Relaxed structures from a DFT study of gaseous RuCl3Br; name: bromotrichlororuthenium

They can include metastable forms and fragments. An ion may have rearranged or come apart. Learned potentials proposed many of the starting structures.

The neutral form of RuCl3Br (1 Br, 3 Cl and 1 Ru atoms, singlet), relaxed in ωB97X-D3(BJ):
5
pbc="F F F"
Ru 0.019 0.057 0.027
Cl -0.565 1.651 -1.312
Cl -0.993 0.225 1.93
Cl 2.164 0 0.285
Br -0.626 -1.932 -0.93

The cation of RuCl3Br (1 Br, 3 Cl and 1 Ru atoms, charge +1, doublet), relaxed in ωB97X-D3(BJ):
5
pbc="F F F"
Ru 0.012 0.07 0.015
Cl -0.585 1.591 -1.326
Cl -0.883 0.244 1.923
Cl 2.11 -0.02 0.267
Br -0.653 -1.884 -0.879

The anion of RuCl3Br (1 Br, 3 Cl and 1 Ru atoms, charge -1, quartet), relaxed in ωB97X-D3(BJ):
5
pbc="F F F"
Ru -0.006 0.015 0.026
Cl -1.885 0.907 -0.896
Cl -0.283 1.327 1.872
Cl 1.797 -0.981 0.994
Br 0.378 -1.268 -1.996
